Relaxed crystal structures

LaRh6GeAs3 (P-6m2), relaxed in r2SCAN:
{"group": "P-6m2", "cell": {"a": 7.211, "c": 3.873}, "sites": [["La", "1a", 0, 0, 0], ["Rh", "3j", 0.5347, 0.4653, 0], ["Rh", "3k", 0.2005, 0.7995, 0.5], ["Ge", "1c", "1/3", "2/3", 0], ["As", "3k", 0.8069, 0.1931, 0.5]]}

LaIr6GeAs3 (P-6m2), relaxed in r2SCAN:
{"group": "P-6m2", "cell": {"a": 7.202, "c": 3.951}, "sites": [["La", "1a", 0, 0, 0], ["Ir", "3j", 0.5328, 0.4672, 0], ["Ir", "3k", 0.1999, 0.8001, 0.5], ["Ge", "1c", "1/3", "2/3", 0], ["As", "3k", 0.8078, 0.1922, 0.5]]}

KIr6GeAs3 (P-6m2), relaxed in r2SCAN:
{"group": "P-6m2", "cell": {"a": 7.228, "c": 3.867}, "sites": [["K", "1a", 0, 0, 0], ["Ir", "3j", 0.5354, 0.4646, 0], ["Ir", "3k", 0.203, 0.797, 0.5], ["Ge", "1c", "1/3", "2/3", 0], ["As", "3k", 0.8127, 0.1873, 0.5]]}

SrRh6As4 (P-6m2), relaxed in r2SCAN:
{"group": "P-6m2", "cell": {"a": 7.242, "c": 3.837}, "sites": [["Sr", "1a", 0, 0, 0], ["Rh", "3j", 0.5347, 0.4653, 0], ["Rh", "3k", 0.2022, 0.7978, 0.5], ["As", "1c", "1/3", "2/3", 0], ["As", "3k", 0.8092, 0.1908, 0.5]]}

YRh6As4 (P-6m2), relaxed in r2SCAN:
{"group": "P-6m2", "cell": {"a": 7.199, "c": 3.809}, "sites": [["Y", "1a", 0, 0, 0], ["Rh", "3j", 0.5333, 0.4667, 0], ["Rh", "3k", 0.197, 0.803, 0.5], ["As", "1c", "1/3", "2/3", 0], ["As", "3k", 0.8108, 0.1892, 0.5]]}

SrRh6As4 (P-6m2), relaxed in LDA:
{"group": "P-6m2", "cell": {"a": 7.136, "c": 3.791}, "sites": [["Sr", "1a", 0, 0, 0], ["Rh", "3j", 0.5346, 0.4654, 0], ["Rh", "3k", 0.2021, 0.7979, 0.5], ["As", "1c", "1/3", "2/3", 0], ["As", "3k", 0.809, 0.191, 0.5]]}

SrRh6SbAs3 (P-6m2), relaxed in LDA:
{"group": "P-6m2", "cell": {"a": 7.251, "c": 3.837}, "sites": [["Sr", "1a", 0, 0, 0], ["Rh", "3j", 0.5398, 0.4602, 0], ["Rh", "3k", 0.1961, 0.8039, 0.5], ["Sb", "1c", "1/3", "2/3", 0], ["As", "3k", 0.8085, 0.1915, 0.5]]}

ScRh6SiAs3 (P-6m2), relaxed in r2SCAN:
{"group": "P-6m2", "cell": {"a": 7.147, "c": 3.7}, "sites": [["Sc", "1a", 0, 0, 0], ["Rh", "3j", 0.5322, 0.4678, 0], ["Rh", "3k", 0.1989, 0.8011, 0.5], ["Si", "1c", "1/3", "2/3", 0], ["As", "3k", 0.8125, 0.1875, 0.5]]}

LaRh6As4 (P-6m2), relaxed in r2SCAN:
{"group": "P-6m2", "cell": {"a": 7.203, "c": 3.898}, "sites": [["La", "1a", 0, 0, 0], ["Rh", "3j", 0.5329, 0.4671, 0], ["Rh", "3k", 0.1999, 0.8001, 0.5], ["As", "1c", "1/3", "2/3", 0], ["As", "3k", 0.8078, 0.1922, 0.5]]}

LaRu3Rh3As4 (P-6m2), relaxed in LDA:
{"group": "P-6m2", "cell": {"a": 7.092, "c": 3.837}, "sites": [["La", "1a", 0, 0, 0], ["Rh", "3j", 0.5336, 0.4664, 0], ["Ru", "3k", 0.2033, 0.7967, 0.5], ["As", "1c", "1/3", "2/3", 0], ["As", "3k", 0.8089, 0.1911, 0.5]]}

BaRh6SiAs3 (P-6m2), relaxed in r2SCAN:
{"group": "P-6m2", "cell": {"a": 7.239, "c": 3.851}, "sites": [["Ba", "1a", 0, 0, 0], ["Rh", "3j", 0.532, 0.468, 0], ["Rh", "3k", 0.207, 0.793, 0.5], ["Si", "1c", "1/3", "2/3", 0], ["As", "3k", 0.8045, 0.1955, 0.5]]}

KRh6As4 (P-6m2), relaxed in LDA:
{"group": "P-6m2", "cell": {"a": 7.155, "c": 3.741}, "sites": [["K", "1a", 0, 0, 0], ["Rh", "3j", 0.5358, 0.4642, 0], ["Rh", "3k", 0.2032, 0.7968, 0.5], ["As", "1c", "1/3", "2/3", 0], ["As", "3k", 0.8106, 0.1894, 0.5]]}

SrCo3Rh3As4 (P-6m2), relaxed in r2SCAN:
{"group": "P-6m2", "cell": {"a": 7.038, "c": 3.838}, "sites": [["Sr", "1a", 0, 0, 0], ["Rh", "3j", 0.5323, 0.4677, 0], ["Co", "3k", 0.2083, 0.7917, 0.5], ["As", "1c", "1/3", "2/3", 0], ["As", "3k", 0.8142, 0.1858, 0.5]]}

SrNi3Rh3As4 (P-6m2), relaxed in LDA:
{"group": "P-6m2", "cell": {"a": 6.937, "c": 3.76}, "sites": [["Sr", "1a", 0, 0, 0], ["Rh", "3j", 0.5322, 0.4678, 0], ["Ni", "3k", 0.2056, 0.7944, 0.5], ["As", "1c", "1/3", "2/3", 0], ["As", "3k", 0.8137, 0.1863, 0.5]]}

YNi3Rh3As4 (P-6m2), relaxed in r2SCAN:
{"group": "P-6m2", "cell": {"a": 7.024, "c": 3.75}, "sites": [["Y", "1a", 0, 0, 0], ["Rh", "3j", 0.5308, 0.4692, 0], ["Ni", "3k", 0.1998, 0.8002, 0.5], ["As", "1c", "1/3", "2/3", 0], ["As", "3k", 0.8168, 0.1832, 0.5]]}

Y2Ni6Rh6As8H (P1), no spin, relaxed in r2SCAN:
{"group": "P1", "cell": {"a": 6.982, "b": 7.068, "c": 7.58, "alpha": 91.65, "beta": 90.57, "gamma": 119.26}, "sites": [["Y", "1a", 0, 0, 0], ["Y", "1a", 0.0159, 0.0005, 0.4992], ["Rh", "1a", 0.5459, 0.4832, -0.0058], ["Rh", "1a", 0.5631, 0.0863, 0.0095], ["Rh", "1a", 0.9666, 0.497, -0.0261], ["Rh", "1a", 0.5327, 0.4679, 0.4952], ["Rh", "1a", 0.5321, 0.0617, 0.5123], ["Rh", "1a", 0.9425, 0.4752, 0.4904], ["Ni", "1a", 0.2143, 0.8074, 0.2428], ["Ni", "1a", 0.196, 0.3911, 0.2497], ["Ni", "1a", 0.5997, 0.7943, 0.2529], ["Ni", "1a", 0.2153, 0.8163, 0.7481], ["Ni", "1a", 0.2093, 0.4062, 0.7384], ["Ni", "1a", 0.6119, 0.8105, 0.7455], ["As", "1a", 0.3618, 0.6951, -0.0096], ["As", "1a", 0.3379, 0.6704, 0.4963], ["As", "1a", 0.8058, 0.1673, 0.2712], ["As", "1a", 0.8292, 0.6363, 0.2421], ["As", "1a", 0.3757, 0.1866, 0.2495], ["As", "1a", 0.8287, 0.1908, 0.7461], ["As", "1a", 0.8264, 0.6428, 0.7406], ["As", "1a", 0.3765, 0.1937, 0.7546], ["H", "1a", 0.0699, 0.344, 0.069]]}

LuNi3Rh3As4 (P-6m2), relaxed in r2SCAN:
{"group": "P-6m2", "cell": {"a": 7.038, "c": 3.697}, "sites": [["Lu", "1a", 0, 0, 0], ["Rh", "3j", 0.5305, 0.4695, 0], ["Ni", "3k", 0.1972, 0.8028, 0.5], ["As", "1c", "1/3", "2/3", 0], ["As", "3k", 0.8182, 0.1818, 0.5]]}
